Relaxed structures from a DFT study of interstitial H in amorphous In-Ga-Zn oxide (In:Ga:Zn = 3:1:2)

They can include metastable forms and reference structures, such as a clean host or a free molecule. Learned potentials proposed many of the starting structures, and made any amorphous part.

A periodic cell (Ga12HIn36O96Zn24, charge +1), relaxed in r2SCAN:
169
Lattice="13.0138 0 0 0 13.0138 0 0 0 13.0138" pbc="T T T"
O 2.304 0.97 0.034
O 12.075 2.746 0.095
In 8.576 4.328 0.344
O 3.344 3.442 0.366
In 5.356 4.325 0.404
O 4.96 9.474 0.366
O 7.636 0.023 0.473
O 10.8 0.132 0.455
O 1.942 8.131 0.664
Zn 10.441 9.144 0.69
O 4.78 12.658 0.707
In 1.385 10.111 0.969
O 6.986 3.096 1.196
Zn 11.991 11.83 1.291
Ga 9.262 12.641 1.277
O 12.417 5.045 1.423
In 1.093 6.359 1.411
O 9.677 10.816 1.411
Zn 10.782 6.078 1.53
Zn 3.079 0.028 1.577
O 4.655 7.117 1.801
O 7.405 8.296 1.753
Ga 12.34 3.218 1.865
O 12.496 10 1.948
Zn 6.258 12.702 1.916
O 9.11 5.211 2.235
O 10.402 7.808 2.255
In 5.489 8.984 2.274
O 2.589 11.234 2.253
In 2.78 3.281 2.368
Zn 8.275 10.037 2.354
O 0.852 2.584 2.553
O 4.881 4.287 2.582
O 2.451 5.317 2.603
O 6.519 10.906 2.687
O 12.574 12.802 2.92
O 10.941 2.755 2.952
O 9.245 0.19 3.054
O 3.156 1.285 3.123
In 8.421 7.193 3.231
In 6.343 3.017 3.313
Ga 4.732 6.045 3.286
O 0.431 7.035 3.261
In 12.116 8.562 3.396
O 6.187 0.865 3.472
Zn 1.12 0.947 3.583
In 11.08 0.875 3.872
In 9.732 4.135 3.996
O 6.425 6.504 4.02
O 8.285 9.217 4.149
O 4.564 9.341 4.085
In 2.855 10.727 4.262
O 8.051 2.979 4.41
Zn 12.851 11.451 4.351
In 1.7 5.979 4.521
O 0.764 9.724 4.458
In 8.026 0.752 4.696
In 4.417 0.825 4.822
O 3.747 6.47 4.802
In 6.375 10.556 4.763
O 9.004 6.014 4.88
O 1.561 12.347 4.9
O 11.462 4.731 5.13
O 5.013 2.844 5.166
O 11.071 8.399 5.165
O 12.99 1.455 5.271
O 1.581 4.088 5.296
O 4.547 11.792 5.321
O 11.111 11.765 5.252
In 9.739 10.134 5.364
O 8.008 11.65 5.539
O 9.879 1.472 5.647
Zn 7.18 5.962 5.702
In 4.449 8.114 5.892
Zn 3.234 3.385 5.961
In 12.76 3.382 6.078
In 10.631 6.477 6.087
Ga 1.04 9.043 6.141
O 1.204 7.203 6.238
O 2.866 9.62 6.217
O 2.939 1.439 6.279
Ga 1.326 0.467 6.406
O 6.784 0.839 6.399
O 6.178 9.299 6.423
In 10.882 0.143 6.912
O 6.563 4.582 6.927
In 6.059 2.598 7.11
Zn 9.634 2.798 7.213
O 9.362 9.347 7.211
O 9.831 4.777 7.44
O 7.676 6.897 7.414
In 3.886 11.195 7.369
Ga 7.641 8.706 7.489
O 12.965 9.557 7.488
In 7.377 12.148 7.539
O 12.798 0.055 7.603
O 3.644 4.25 7.644
O 11.502 2.341 7.722
O 0.147 4.686 7.812
Ga 0.453 6.541 7.765
O 4.56 7.339 7.822
O 2.251 12.396 7.782
Zn 5.046 5.518 7.865
O 11.677 6.963 7.854
O 9.321 12.463 8.069
Zn 11.04 8.97 8.291
In 0.378 11.318 8.448
O 5.528 11.958 8.398
O 1.343 2.202 8.452
In 7.958 5.074 8.511
Zn 3.035 1.165 8.62
O 8.161 2.777 8.563
O 4.945 1.906 8.735
In 2.005 4.152 8.855
In 11.276 4.834 8.981
O 7.221 9.739 8.979
O 3.575 9.88 9.026
O 1.736 6.388 9.146
Zn 3.213 7.675 9.09
Ga 12.671 1.855 9.163
O 11.529 10.771 9.504
O 6.045 4.983 9.603
O 9.976 8.207 9.729
Zn 10.011 11.999 9.837
Zn 5.298 0.195 9.943
Zn 5.038 3.348 10.047
In 5.434 9.543 10.042
O 9.329 5.287 10.141
Ga 8.48 1.873 10.17
O 1.279 11.228 10.234
O 10.055 0.922 10.286
O 12.005 3.301 10.282
O 3.416 0.636 10.602
O 12.891 0.697 10.62
O 3.02 3.498 10.61
O 12.107 6.019 10.565
O 0.983 8.755 10.588
In 8.459 9.22 10.65
Ga 2.487 9.842 10.637
O 7.084 0.731 10.652
H 9.153 4.553 10.76
Zn 0.774 6.956 10.93
O 3.728 8.339 10.918
Zn 6.024 6.213 11.047
O 6.6 8.071 11.15
In 12.459 10.063 11.235
O 8.957 11.128 11.185
O 5.65 11.299 11.235
In 10.468 7.081 11.378
In 1.557 12.757 11.575
Zn 7.437 12.102 11.699
O 8.574 2.882 11.78
In 11.302 1.325 11.861
O 5.323 2.634 11.905
Ga 3.498 2.002 12.003
Zn 2.751 4.776 12.016
In 12.253 4.521 12.098
O 4.378 5.833 12.171
O 2.804 10.813 12.263
O 1.11 5.646 12.358
O 11.753 8.518 12.402
O 9.065 8.244 12.465
Zn 7.009 1.776 12.601
O 10.335 5.39 12.709
Ga 4.57 11.15 12.741
O 0.168 11.418 12.745
O 7.011 5.611 12.765
In 3.853 7.73 12.933
Zn 7.368 7.545 13.01

A periodic cell (Ga12HIn36O96Zn24, charge +1), relaxed in HSE06:
169
Lattice="13.0138 0 0 0 13.0138 0 0 0 13.0138" pbc="T T T"
O 2.309 0.963 0.014
Zn 7.364 7.543 0.019
O 12.051 2.772 0.071
O 3.345 3.433 0.352
In 5.347 4.316 0.404
In 8.564 4.336 0.357
O 4.943 9.474 0.382
O 7.641 0.012 0.487
O 10.806 0.113 0.479
O 1.943 8.127 0.661
Zn 10.414 9.147 0.703
O 4.784 12.636 0.722
In 1.387 10.099 0.975
O 6.963 3.101 1.201
Zn 12.005 11.816 1.309
Ga 9.262 12.637 1.293
O 12.406 5.064 1.401
In 1.083 6.362 1.395
O 9.66 10.816 1.43
Zn 10.763 6.087 1.526
Zn 3.072 0.009 1.559
Ga 12.328 3.24 1.84
O 4.651 7.137 1.817
O 7.395 8.291 1.781
Zn 6.261 12.688 1.929
O 12.523 10.003 1.982
O 9.107 5.215 2.232
In 2.756 3.286 2.329
O 10.401 7.816 2.269
In 5.482 8.996 2.282
O 2.582 11.216 2.256
Zn 8.265 10.033 2.382
O 0.837 2.593 2.512
O 4.872 4.292 2.577
O 2.417 5.303 2.575
O 6.513 10.896 2.714
O 10.935 2.775 2.925
O 12.55 12.816 2.933
O 9.243 0.215 3.055
O 3.13 1.298 3.082
O 0.435 7.042 3.243
In 6.32 3.002 3.295
Ga 4.768 6.05 3.282
In 8.422 7.199 3.251
In 12.119 8.557 3.407
O 6.17 0.862 3.486
Zn 1.093 0.97 3.57
In 11.071 0.91 3.852
In 9.719 4.13 3.98
O 6.447 6.478 4.026
O 4.556 9.356 4.086
O 8.295 9.213 4.168
In 2.846 10.721 4.266
O 8.042 2.98 4.351
Zn 12.839 11.456 4.356
In 1.713 5.993 4.488
O 0.762 9.725 4.484
In 8.033 0.783 4.689
In 4.352 0.819 4.765
O 3.748 6.49 4.766
In 6.361 10.567 4.784
O 9.017 6.005 4.873
O 1.571 12.345 4.861
O 4.976 2.82 5.134
O 11.44 4.697 5.13
O 12.986 1.472 5.247
O 11.068 8.373 5.163
O 11.087 11.719 5.245
O 1.551 4.125 5.289
O 4.543 11.81 5.324
In 9.732 10.112 5.383
O 7.977 11.671 5.538
O 9.903 1.475 5.629
Zn 7.202 5.928 5.709
Zn 3.186 3.382 5.937
In 4.434 8.118 5.879
In 12.755 3.375 6.071
In 10.648 6.449 6.067
O 2.905 1.443 6.221
O 1.212 7.199 6.216
Ga 1.054 9.039 6.152
O 2.877 9.631 6.227
Ga 1.335 0.431 6.377
O 6.907 0.945 6.44
O 6.175 9.265 6.399
In 10.912 0.134 6.874
O 6.568 4.544 6.934
In 5.947 2.604 7.065
O 9.341 9.326 7.217
Zn 9.67 2.774 7.281
O 7.657 6.863 7.424
In 3.921 11.196 7.383
O 9.851 4.77 7.452
Ga 7.619 8.674 7.486
O 13.001 9.518 7.524
In 7.419 12.237 7.516
O 12.837 12.943 7.46
O 3.655 4.231 7.619
O 11.532 2.242 7.722
Ga 0.472 6.518 7.733
O 0.151 4.668 7.807
O 11.692 6.938 7.831
O 4.516 7.313 7.783
O 2.299 12.4 7.778
Zn 5.059 5.512 7.864
O 9.364 12.472 8.054
Zn 11.04 8.96 8.29
In 0.396 11.295 8.45
O 5.584 11.981 8.361
O 1.339 2.205 8.483
In 7.962 5.037 8.513
O 8.24 2.809 8.65
Zn 3.005 1.137 8.657
O 4.926 1.901 8.722
In 2.025 4.148 8.833
In 11.269 4.934 8.985
O 7.182 9.635 9.002
O 3.608 9.889 9.044
O 1.736 6.382 9.127
Zn 3.216 7.686 9.084
Ga 12.667 1.943 9.216
O 11.562 10.786 9.523
O 6.043 4.983 9.603
O 10.006 8.232 9.757
Zn 10.018 11.994 9.833
Zn 5.325 0.2 9.925
Zn 5.042 3.341 10.044
O 9.32 5.344 10.134
In 5.434 9.514 10.092
Ga 8.509 1.887 10.229
O 1.302 11.247 10.225
O 11.986 3.381 10.256
O 10.058 0.905 10.356
O 3.431 0.632 10.609
O 12.905 0.752 10.639
O 3.02 3.509 10.594
O 12.097 6.064 10.584
O 0.996 8.771 10.61
In 8.448 9.197 10.644
Ga 2.499 9.853 10.642
O 7.092 0.749 10.676
H 9.179 4.617 10.761
Zn 0.788 6.959 10.911
O 3.724 8.332 10.924
Zn 6.026 6.193 11.068
O 8.925 11.109 11.141
O 6.59 8.055 11.196
In 12.469 10.061 11.24
O 5.651 11.282 11.242
In 10.474 7.116 11.407
In 1.556 12.756 11.573
Zn 7.439 12.105 11.7
O 8.583 2.879 11.84
In 11.316 1.292 11.904
O 5.316 2.638 11.906
Ga 3.5 2.001 11.99
Zn 2.75 4.773 12.012
In 12.23 4.548 12.089
O 4.371 5.835 12.2
O 1.102 5.641 12.348
O 2.808 10.813 12.263
O 11.74 8.554 12.418
O 9.052 8.251 12.468
Zn 7.009 1.778 12.618
O 10.317 5.405 12.7
Ga 4.57 11.145 12.742
O 0.181 11.407 12.746
O 6.999 5.602 12.787
In 3.854 7.732 12.945

A periodic cell (Ga12HIn36O96Zn24, charge -1), relaxed in r2SCAN:
169
Lattice="13.0138 0 0 0 13.0138 0 0 0 13.0138" pbc="T T T"
O 12.234 2.785 0.025
Zn 7.35 7.493 0.012
O 2.151 0.775 0.063
O 10.749 0.07 0.314
O 3.382 3.164 0.36
In 5.379 4.232 0.415
In 8.663 4.282 0.384
O 7.558 12.933 0.409
O 4.716 9.68 0.472
O 4.639 12.934 0.526
O 1.968 8.139 0.591
Zn 10.204 9.071 0.705
In 1.373 10.076 0.947
Zn 12.028 11.91 1.198
Ga 9.221 12.602 1.151
O 6.982 3.096 1.259
In 1.086 6.413 1.322
O 9.555 10.769 1.344
O 12.422 5.105 1.387
Zn 10.792 6.146 1.536
O 7.405 8.35 1.749
Zn 2.84 12.96 1.666
Ga 12.37 3.265 1.798
O 4.656 7.218 1.806
Zn 6.148 12.744 1.795
O 9.094 5.291 2.222
O 12.563 10.175 2.152
In 2.755 3.282 2.342
O 10.317 7.853 2.321
In 5.462 9.085 2.252
O 2.619 11.139 2.268
O 4.805 4.335 2.549
O 2.402 5.34 2.543
Zn 8.228 10.109 2.469
O 0.816 2.68 2.669
O 10.842 2.825 2.722
O 6.459 10.997 2.7
O 12.639 12.934 2.758
O 9.215 0.206 2.898
O 3.173 1.284 3.031
Ga 4.644 6.092 3.24
O 0.336 7.079 3.168
O 6.136 0.92 3.307
In 6.268 3.071 3.294
In 8.332 7.211 3.256
In 12.042 8.611 3.463
In 11.05 0.943 3.64
Zn 1.139 1.08 3.803
In 9.678 4.108 3.914
O 6.343 6.471 4.032
Zn 12.867 11.415 4.042
O 4.606 9.328 4.131
O 8.184 9.26 4.246
In 2.852 10.671 4.311
O 7.983 3.005 4.386
In 1.584 6.022 4.443
In 7.981 0.775 4.511
O 0.773 9.666 4.501
O 3.629 6.521 4.735
In 4.454 0.838 4.76
O 8.906 5.944 4.831
In 6.353 10.636 4.817
O 1.548 12.278 4.826
O 11.157 11.654 5.045
O 12.593 1.455 5.112
O 4.948 2.929 5.1
O 11.354 4.684 5.121
O 10.939 8.387 5.233
O 1.43 4.172 5.286
O 4.522 11.779 5.284
O 9.817 1.405 5.488
In 9.679 10.221 5.489
O 8.03 11.745 5.476
O 2.616 1.561 5.696
Zn 7.098 5.809 5.666
Zn 3.143 3.442 5.802
In 4.39 8.099 5.885
O 6.421 0.775 6.018
In 10.487 6.397 6.041
In 12.684 3.336 6.056
O 1.061 7.207 6.184
Ga 1.025 9.059 6.194
O 2.85 9.614 6.311
Ga 1.702 0.178 6.461
In 11.249 0.206 6.573
O 6.032 9.46 6.577
In 6.047 2.545 7.017
O 6.603 4.529 7.029
Zn 9.622 2.624 7.107
O 7.74 6.908 7.212
O 0.122 12.786 7.34
O 9.225 9.393 7.366
In 4.309 11.146 7.445
In 7.693 12.691 7.425
O 3.53 4.295 7.455
O 9.686 4.536 7.497
Ga 7.492 8.681 7.498
O 12.869 9.49 7.535
O 11.569 2.161 7.664
Ga 0.357 6.506 7.708
O 9.729 12.323 7.745
O 2.939 12.67 7.718
O 0.043 4.663 7.818
O 11.539 6.88 7.781
O 4.575 7.253 7.76
Zn 4.984 5.402 7.896
O 8.021 1.803 7.97
Zn 11.024 8.806 8.074
O 6.003 11.982 8.413
O 1.333 2.181 8.599
In 7.931 5.273 8.595
In 0.249 11.208 8.6
O 4.948 1.96 8.698
In 1.964 4.203 8.753
Zn 3.001 1.194 8.983
In 11.107 4.968 9.037
O 1.668 6.516 9.035
Zn 3.227 7.722 8.99
O 3.771 9.863 9.054
Ga 12.605 1.99 9.27
O 7.131 8.959 9.292
O 5.987 5 9.611
Zn 10.12 12.318 9.661
Zn 5.424 0.258 9.807
Ga 8.36 1.963 9.867
O 9.375 5.9 9.91
O 11.676 11.238 9.856
O 1.699 11.543 9.936
H 8.147 3.523 9.974
O 10.638 8.723 9.982
O 9.998 1.18 10.084
Zn 4.985 3.288 10.141
O 11.867 3.427 10.266
In 5.394 9.361 10.334
O 3.083 3.732 10.392
In 8.757 9.436 10.428
O 0.821 8.964 10.528
O 12.154 6.135 10.56
Ga 2.42 9.941 10.582
O 7.116 0.838 10.666
O 12.706 0.842 10.716
O 3.672 0.612 10.758
Zn 0.86 7.068 10.863
O 3.412 8.287 10.894
O 8.932 11.367 10.892
Zn 5.896 6.046 11.157
In 12.101 9.852 11.303
O 5.646 11.232 11.278
In 10.396 7.055 11.353
Zn 7.375 12.13 11.598
In 1.254 12.733 11.579
O 5.937 7.883 11.723
In 10.954 1.591 11.899
O 5.439 2.579 11.971
Zn 2.718 4.534 12.047
In 12.286 4.613 12.072
O 8.901 8.34 12.228
O 2.686 10.868 12.231
O 1.177 5.66 12.287
O 4.283 5.686 12.341
Ga 3.817 1.499 12.411
O 9.032 2.534 12.37
Zn 7.204 1.779 12.61
O 10.353 5.439 12.719
O 11.654 8.357 12.664
O 0.073 11.242 12.674
Ga 4.428 11.293 12.679
O 7.07 5.525 12.764
In 3.949 7.731 12.876

A periodic cell (Ga12HIn36O96Zn24, charge -1), relaxed in HSE06:
169
Lattice="13.0138 0 0 0 13.0138 0 0 0 13.0138" pbc="T T T"
O 2.167 0.752 0.03
O 12.197 2.815 0.019
Zn 7.334 7.5 0.011
O 10.749 0.069 0.325
O 3.384 3.148 0.358
In 5.371 4.222 0.422
In 8.652 4.298 0.39
O 7.568 12.938 0.421
O 4.697 9.668 0.499
O 4.642 12.914 0.526
O 1.965 8.127 0.599
Zn 10.188 9.07 0.703
In 1.386 10.066 0.947
Zn 12.025 11.895 1.211
Ga 9.225 12.603 1.164
O 6.972 3.11 1.266
In 1.095 6.397 1.326
O 12.418 5.12 1.385
O 9.547 10.773 1.354
Zn 10.782 6.151 1.523
Zn 2.856 12.957 1.653
Ga 12.363 3.285 1.79
O 4.651 7.22 1.817
O 7.395 8.341 1.761
Zn 6.153 12.736 1.798
O 12.58 10.156 2.143
O 9.096 5.294 2.229
In 2.745 3.268 2.325
O 10.325 7.857 2.319
In 5.456 9.078 2.264
O 2.603 11.138 2.273
O 2.382 5.308 2.537
Zn 8.213 10.102 2.468
O 0.811 2.659 2.624
O 4.805 4.329 2.553
O 10.852 2.847 2.74
O 6.45 10.987 2.713
O 12.604 12.923 2.781
O 9.227 0.219 2.906
O 3.162 1.284 3.032
Ga 4.685 6.088 3.241
O 0.364 7.072 3.174
O 6.136 0.921 3.309
In 6.264 3.062 3.292
In 8.341 7.214 3.259
In 12.073 8.601 3.438
In 11.048 0.974 3.645
Zn 1.119 1.076 3.789
In 9.669 4.118 3.914
O 6.381 6.437 4.018
O 4.606 9.339 4.137
Zn 12.855 11.415 4.067
O 8.196 9.252 4.243
In 2.85 10.678 4.311
O 7.989 3.003 4.357
In 1.617 6.014 4.438
In 7.989 0.778 4.505
O 0.775 9.672 4.504
O 3.649 6.54 4.714
In 4.454 0.841 4.752
O 8.94 5.971 4.843
In 6.344 10.642 4.824
O 1.552 12.279 4.816
O 12.591 1.467 5.11
O 4.954 2.912 5.099
O 11.348 4.665 5.122
O 11.151 11.625 5.08
O 10.974 8.385 5.198
O 1.427 4.167 5.27
O 4.52 11.789 5.29
O 9.821 1.391 5.49
In 9.675 10.202 5.473
O 8.025 11.735 5.47
O 2.638 1.543 5.719
Zn 7.126 5.811 5.675
Zn 3.14 3.427 5.821
In 4.37 8.117 5.889
O 6.453 0.785 6.006
In 10.567 6.418 5.979
In 12.689 3.335 6.054
O 1.063 7.204 6.174
Ga 1.022 9.058 6.191
O 2.845 9.62 6.302
Ga 1.706 0.161 6.452
In 11.245 0.192 6.573
O 6.027 9.463 6.57
In 6.066 2.54 7.005
O 6.609 4.513 7.026
Zn 9.637 2.608 7.13
O 7.65 6.907 7.248
O 9.227 9.354 7.326
O 0.121 12.759 7.313
O 3.509 4.33 7.447
In 7.704 12.693 7.406
O 9.682 4.516 7.521
Ga 7.482 8.685 7.502
O 12.885 9.493 7.544
In 4.313 11.157 7.456
O 11.584 2.141 7.663
Ga 0.371 6.492 7.695
O 4.536 7.253 7.743
O 2.919 12.645 7.724
O 0.054 4.656 7.806
O 11.551 6.87 7.752
O 9.724 12.337 7.757
Zn 4.994 5.407 7.887
O 8.025 1.791 7.98
Zn 11.026 8.795 8.075
O 6.007 12.011 8.386
O 1.332 2.186 8.631
In 7.934 5.271 8.589
In 0.251 11.215 8.599
O 4.951 1.986 8.669
In 1.967 4.198 8.752
Zn 2.995 1.18 8.981
In 11.097 4.986 9.029
O 1.656 6.512 9.036
Zn 3.218 7.718 9
O 3.78 9.881 9.066
Ga 12.6 2.01 9.286
O 7.133 9.01 9.29
O 5.999 5.011 9.607
Zn 10.124 12.321 9.674
Zn 5.452 0.304 9.773
Ga 8.364 1.959 9.866
O 9.371 5.914 9.896
O 11.694 11.243 9.866
H 8.145 3.52 9.995
O 10.62 8.735 9.974
O 1.673 11.546 9.96
O 9.998 1.186 10.112
Zn 4.983 3.296 10.133
O 11.874 3.461 10.248
In 5.393 9.355 10.337
O 3.09 3.767 10.384
In 8.752 9.444 10.438
O 0.831 8.962 10.54
O 12.132 6.148 10.56
Ga 2.423 9.948 10.587
O 3.718 0.629 10.735
O 7.123 0.845 10.679
O 12.694 0.868 10.739
Zn 0.847 7.059 10.858
O 3.422 8.295 10.895
O 8.924 11.365 10.89
Zn 5.89 6.03 11.174
In 10.38 7.065 11.341
In 12.113 9.848 11.291
O 5.664 11.19 11.31
Zn 7.37 12.133 11.604
In 1.203 12.724 11.593
O 5.926 7.879 11.717
In 10.936 1.592 11.924
O 5.439 2.587 11.974
Zn 2.718 4.532 12.053
In 12.263 4.628 12.062
O 8.886 8.339 12.217
O 2.691 10.854 12.235
O 1.158 5.645 12.29
Ga 3.826 1.488 12.392
O 9.036 2.552 12.403
O 4.28 5.685 12.369
Zn 7.212 1.789 12.617
O 11.624 8.377 12.636
O 10.338 5.455 12.712
O 0.075 11.228 12.684
Ga 4.429 11.274 12.683
O 7.06 5.523 12.779
In 3.948 7.731 12.881

A periodic cell (Ga12HIn36O96Zn24, charge +1), relaxed in r2SCAN:
169
Lattice="13.0138 0 0 0 13.0138 0 0 0 13.0138" pbc="T T T"
Zn 7.35 7.44 0.047
O 12.164 2.727 0.09
O 2.224 0.85 0.162
O 3.432 3.246 0.334
In 8.647 4.273 0.256
O 10.795 0.125 0.449
In 5.4 4.265 0.367
O 4.883 9.548 0.354
O 4.706 12.861 0.542
O 7.622 12.958 0.46
O 1.942 8.109 0.585
Zn 10.432 9.139 0.682
In 1.367 10.066 0.949
O 7.029 3.07 1.175
Zn 12.007 11.844 1.29
Ga 9.265 12.626 1.275
O 12.44 5.054 1.43
In 1.123 6.342 1.364
O 9.641 10.794 1.391
Zn 10.787 6.065 1.541
O 7.354 8.312 1.743
Zn 2.974 12.931 1.672
O 4.632 7.162 1.79
Ga 12.363 3.225 1.859
O 12.472 9.979 1.909
Zn 6.197 12.748 1.851
O 9.086 5.219 2.181
O 10.378 7.807 2.242
In 5.428 9.038 2.244
O 2.64 11.125 2.249
In 2.801 3.255 2.321
Zn 8.203 10.067 2.311
O 4.894 4.326 2.511
O 0.867 2.622 2.599
O 2.446 5.285 2.587
O 6.445 10.959 2.638
O 10.946 2.758 2.922
O 12.585 12.804 2.926
O 9.234 0.201 3.038
O 3.15 1.257 3.101
O 0.461 7.101 3.188
In 8.388 7.217 3.214
In 6.35 3.061 3.262
Ga 4.72 6.064 3.26
O 6.169 0.896 3.411
In 12.09 8.574 3.392
Zn 1.105 0.982 3.622
In 11.068 0.882 3.859
In 9.732 4.161 3.938
O 6.393 6.522 4.046
O 8.23 9.28 4.123
O 4.565 9.364 4.088
O 8.054 3.009 4.348
In 2.844 10.731 4.29
O 0.754 9.748 4.442
Zn 12.844 11.483 4.401
In 1.653 6.011 4.478
In 8 0.826 4.66
In 6.357 10.587 4.742
In 4.436 0.841 4.782
O 8.982 6.026 4.828
O 3.702 6.501 4.755
O 1.558 12.356 4.929
O 4.959 2.916 5.031
O 11.457 4.788 5.062
O 11.013 8.44 5.148
O 11.084 11.804 5.236
O 12.964 1.492 5.266
In 9.691 10.197 5.329
O 4.542 11.812 5.32
O 1.492 4.188 5.382
O 7.95 11.749 5.495
O 9.852 1.497 5.634
Zn 7.198 5.942 5.715
Zn 3.166 3.42 5.77
In 4.474 8.105 5.859
O 2.929 1.498 6.147
In 12.67 3.414 6.083
In 10.572 6.48 6.08
Ga 1.054 9.048 6.111
O 1.121 7.212 6.195
O 2.875 9.621 6.226
O 6.677 0.994 6.343
Ga 1.357 0.525 6.427
O 6.174 9.319 6.406
In 10.901 0.199 6.908
O 6.612 4.58 6.961
In 5.756 2.706 7.066
Zn 9.608 2.803 7.208
O 9.327 9.443 7.201
O 9.85 4.752 7.369
O 7.796 6.913 7.384
In 3.9 11.229 7.37
O 12.831 0.024 7.53
O 3.775 4.182 7.471
Ga 7.622 8.72 7.459
O 12.997 9.605 7.45
In 7.355 12.352 7.47
O 11.498 2.295 7.715
Ga 0.358 6.58 7.74
O 0.057 4.723 7.828
O 11.602 7.076 7.827
O 4.575 7.343 7.801
O 2.315 12.486 7.833
Zn 5.085 5.534 7.899
O 9.31 12.482 8.015
Zn 11.089 9.116 8.134
O 1.332 2.222 8.422
In 0.422 11.348 8.431
O 5.583 11.924 8.386
In 2.049 4.224 8.636
In 7.999 5.046 8.581
O 8.271 2.82 8.664
Zn 2.97 1.199 8.847
O 4.89 1.846 8.767
In 11.171 4.875 9.041
O 1.72 6.45 9.03
Zn 3.174 7.736 9.004
O 7.174 9.558 9.046
O 3.538 9.902 9.019
Ga 12.663 1.925 9.194
H 9.603 7.476 9.203
O 11.525 10.733 9.441
O 6.03 4.932 9.612
O 9.942 8.274 9.656
Zn 9.988 11.944 9.774
Zn 5.351 0.18 9.917
O 9.404 5.662 9.983
Zn 4.971 3.298 10.105
In 5.382 9.503 10.055
O 10.113 0.838 10.232
Ga 8.569 1.844 10.189
O 1.242 11.241 10.244
O 11.911 3.305 10.296
O 3.056 3.694 10.345
O 7.154 0.685 10.595
O 12.884 0.756 10.637
O 12.158 6.046 10.579
O 0.975 8.741 10.598
Ga 2.457 9.848 10.641
In 8.339 9.17 10.749
O 3.472 0.572 10.756
Zn 0.858 6.911 10.901
O 3.697 8.325 10.885
Zn 5.999 6.16 11.046
In 12.446 10.057 11.203
O 8.973 11.058 11.152
O 5.659 11.288 11.216
O 6.502 8.033 11.269
In 10.442 6.993 11.393
In 1.473 12.777 11.609
Zn 7.471 12.075 11.654
In 11.213 1.391 11.87
O 5.412 2.507 11.922
O 8.809 2.611 11.935
Zn 2.782 4.575 11.968
In 12.309 4.507 12.082
O 4.367 5.766 12.215
O 2.772 10.834 12.249
O 1.191 5.576 12.336
O 11.662 8.533 12.327
Ga 3.802 1.548 12.383
O 9.034 8.161 12.454
Zn 7.121 1.716 12.63
O 10.398 5.338 12.724
O 7.047 5.53 12.715
Ga 4.53 11.214 12.686
O 0.143 11.386 12.737
In 3.877 7.71 12.892
